Relaxed structures: CaSb3

One point defect at a time was put into CaSb3: Ca vacancy; Ca-on-Sb antisite (3-fold site); O interstitial. The perfect cell has 32 atoms. Its lattice was held, and the atoms relaxed.

A neutral Ca vacancy in CaSb3 (C2/m), 32-atom cell, relaxed in r2SCAN:
31
Lattice="9.7813 0 -0.0414 2.3186 8.4705 -5.9401 -2.3186 8.4705 5.9401" pbc="T T T"
Sb 6.88 8.471 -4.551
Ca 9.026 8.471 -2.055
Ca 4.094 4.286 -1.977
Ca 4.094 12.656 -1.977
Sb 10.037 4.257 -1.434
Sb 5.035 8.471 -1.441
Sb 10.037 12.684 -1.434
Sb 1.918 1.948 -1.326
Sb 6.726 2.364 -1.278
Sb 6.783 6.191 -1.334
Sb 1.927 6.566 -1.302
Sb 1.927 10.375 -1.302
Sb 6.783 10.75 -1.334
Sb 6.726 14.577 -1.278
Sb 1.918 14.993 -1.326
Sb 7.927 1.828 1.231
Sb 7.927 15.113 1.231
Sb 2.976 2.362 1.259
Sb 3.006 6.129 1.303
Sb 7.874 6.541 1.282
Sb 7.874 10.4 1.282
Sb 3.006 10.812 1.303
Sb 2.976 14.579 1.259
Sb -0.269 4.187 1.393
Sb 4.679 8.471 1.403
Sb -0.269 12.754 1.393
Ca 5.705 4.191 1.882
Ca 0.786 8.471 1.941
Ca 5.705 12.75 1.882
Ca 6.672 8.471 4.234
Sb 2.808 8.471 4.542

A neutral Ca vacancy in CaSb3 (C2/m), 32-atom cell, relaxed in PBEsol:
31
Lattice="9.7535 0 0.0938 2.231 8.1877 -5.6997 -2.231 8.1877 5.6997" pbc="T T T"
Sb 10.187 6.534 -4.357
Sb 10.187 9.842 -4.357
Sb 6.856 8.188 -4.237
Ca 3.997 4.098 -1.73
Ca 8.889 8.188 -1.694
Ca 3.997 12.277 -1.73
Sb 4.929 8.188 -1.451
Sb 9.982 4.101 -1.309
Sb 1.901 6.448 -1.259
Sb 1.901 9.928 -1.259
Sb 9.982 12.275 -1.309
Sb 6.687 5.877 -1.215
Sb 6.687 10.498 -1.215
Sb 6.719 2.384 -1.147
Sb 6.719 13.992 -1.147
Sb 2.96 2.343 1.296
Sb 3.042 5.791 1.309
Sb 7.898 6.448 1.345
Sb 7.898 9.927 1.345
Sb 3.042 10.584 1.309
Sb 2.96 14.033 1.296
Sb -0.223 4.052 1.417
Sb 4.683 8.188 1.441
Sb -0.223 12.324 1.417
Ca 5.767 4.057 1.826
Ca 0.902 8.188 1.763
Ca 5.767 12.319 1.826
Ca 6.666 8.188 4.088
Sb 2.879 8.188 4.332
Sb -0.361 6.441 4.428
Sb -0.361 9.934 4.428

A neutral Ca-on-Sb antisite (3-fold site) in CaSb3 (C2/m), 32-atom cell, relaxed in r2SCAN:
32
Lattice="9.7813 0 -0.0414 2.3186 8.4705 -5.9401 -2.3186 8.4705 5.9401" pbc="T T T"
Ca 2.92 8.471 -4.772
Sb 7.095 8.471 -4.538
Ca 4.09 4.274 -1.878
Ca 4.09 12.668 -1.878
Ca 4.796 8.471 -1.812
Ca 8.964 8.471 -1.823
Sb 10.114 4.243 -1.418
Sb 6.817 6.086 -1.359
Sb 6.817 10.855 -1.359
Sb 10.114 12.698 -1.418
Sb 6.744 2.436 -1.279
Sb 6.744 14.506 -1.279
Sb 1.914 1.881 -1.245
Sb 1.904 6.629 -1.232
Sb 1.904 10.312 -1.232
Sb 1.914 15.06 -1.245
Sb 7.901 6.538 1.229
Sb 4.732 8.471 1.233
Sb 7.901 10.403 1.229
Sb 7.86 1.991 1.302
Sb 7.86 14.95 1.302
Sb 2.986 2.207 1.432
Sb -0.188 4.25 1.42
Sb 3.041 6.195 1.367
Sb 3.041 10.746 1.367
Sb -0.188 12.691 1.42
Sb 2.986 14.734 1.432
Ca 5.667 4.26 2.039
Ca 0.821 8.471 1.991
Ca 5.667 12.681 2.039
Ca 6.535 8.471 3.783
Sb 2.94 8.471 4.515

A neutral Ca-on-Sb antisite (3-fold site) in CaSb3 (C2/m), 32-atom cell, relaxed in PBEsol:
32
Lattice="9.7535 0 0.0938 2.231 8.1877 -5.6997 -2.231 8.1877 5.6997" pbc="T T T"
Sb 10.081 6.394 -4.36
Sb 10.081 9.982 -4.36
Ca 2.894 8.188 -4.316
Sb 7.028 8.188 -4.209
Ca 3.925 4.109 -1.659
Ca 3.925 12.267 -1.659
Ca 8.848 8.188 -1.569
Ca 4.781 8.188 -1.545
Sb 10.066 4.081 -1.337
Sb 1.853 6.572 -1.29
Sb 1.853 9.804 -1.29
Sb 10.066 12.295 -1.337
Sb 6.702 2.561 -1.22
Sb 6.748 5.753 -1.203
Sb 6.748 10.622 -1.203
Sb 6.702 13.815 -1.22
Sb 3.05 5.849 1.303
Sb 3.05 10.526 1.303
Sb 3.02 2.267 1.431
Sb -0.145 4.089 1.391
Sb 7.939 6.441 1.351
Sb 7.939 9.934 1.351
Sb -0.145 12.286 1.391
Sb 3.02 14.108 1.431
Sb 4.743 8.188 1.505
Ca 5.758 4.128 1.841
Ca 0.924 8.188 1.832
Ca 5.758 12.247 1.841
Ca 6.537 8.188 4.048
Sb 3.048 8.188 4.301
Sb -0.371 6.511 4.479
Sb -0.371 9.864 4.479

A neutral O interstitial in CaSb3 (C2/m), 32-atom cell, relaxed in r2SCAN (doubtful: the cells may differ in a second way, such as a distortion that only some of them made, so their differences needn't come from the stated change):
33
Lattice="9.7813 0 -0.0414 2.3186 8.4705 -5.9401 -2.3186 8.4705 5.9401" pbc="T T T"
Sb 6.981 8.405 -4.589
Ca 3.059 7.919 -4.044
O 2.953 6.588 -2.296
Ca 4.255 4.823 -2.074
Ca 9.081 8.99 -2.04
Ca 4.253 13.136 -1.95
Sb 10.02 4.138 -1.472
Sb 7.172 6.466 -1.475
Sb 2.242 10.615 -1.457
Sb 10.087 12.722 -1.474
Sb 2.33 2.225 -1.438
Sb 5.234 8.568 -1.432
Sb 7.161 14.9 -1.435
Sb 6.643 2.519 -1.226
Sb 6.674 10.995 -1.227
Sb 1.742 15.172 -1.219
Sb 1.473 6.682 -1.003
Sb 8.073 1.704 1.138
Sb 3.286 14.404 1.078
Sb 3.111 5.982 1.233
Sb 8.086 10.23 1.158
Sb 7.698 6.304 1.336
Sb 4.629 8.411 1.35
Sb 2.741 2.037 1.387
Sb -0.23 4.126 1.378
Sb 2.744 10.541 1.363
Sb -0.237 12.655 1.358
Sb 7.569 14.717 1.39
Ca 5.621 3.835 1.878
Ca 5.595 12.229 1.889
Ca 0.695 8.193 2.145
Ca 6.802 8.923 3.953
Sb 2.926 8.528 4.526

A neutral O interstitial in CaSb3 (C2/m), 32-atom cell, relaxed in PBEsol:
33
Lattice="9.7535 0 0.0938 2.231 8.1877 -5.6997 -2.231 8.1877 5.6997" pbc="T T T"
Sb 10.067 6.407 -4.362
Sb 10.229 9.806 -4.373
Sb 6.932 8.165 -4.265
Ca 3.167 7.908 -3.847
O 2.954 6.39 -2.245
Ca 3.954 4.457 -1.821
Ca 8.835 8.411 -1.714
Ca 4.024 12.372 -1.738
Sb 9.955 3.882 -1.359
Sb 5.192 8.268 -1.362
Sb 10.03 12.235 -1.361
Sb 6.852 5.9 -1.284
Sb 1.965 9.9 -1.276
Sb 6.816 14.056 -1.276
Sb 6.708 2.46 -1.18
Sb 6.726 10.67 -1.185
Sb 1.429 6.447 -0.97
Sb 3.208 13.916 1.157
Sb 3.05 5.765 1.307
Sb 8.015 6.449 1.307
Sb 7.967 9.864 1.345
Sb 3.032 10.56 1.35
Sb 3.022 2.314 1.375
Sb -0.183 4.014 1.389
Sb 4.663 8.183 1.445
Sb -0.225 12.257 1.359
Ca 5.845 4.035 1.735
Ca 5.799 12.171 1.783
Ca 0.942 8.23 1.867
Ca 6.676 8.283 4.031
Sb 2.948 8.232 4.333
Sb -0.421 6.491 4.421
Sb -0.197 9.91 4.433
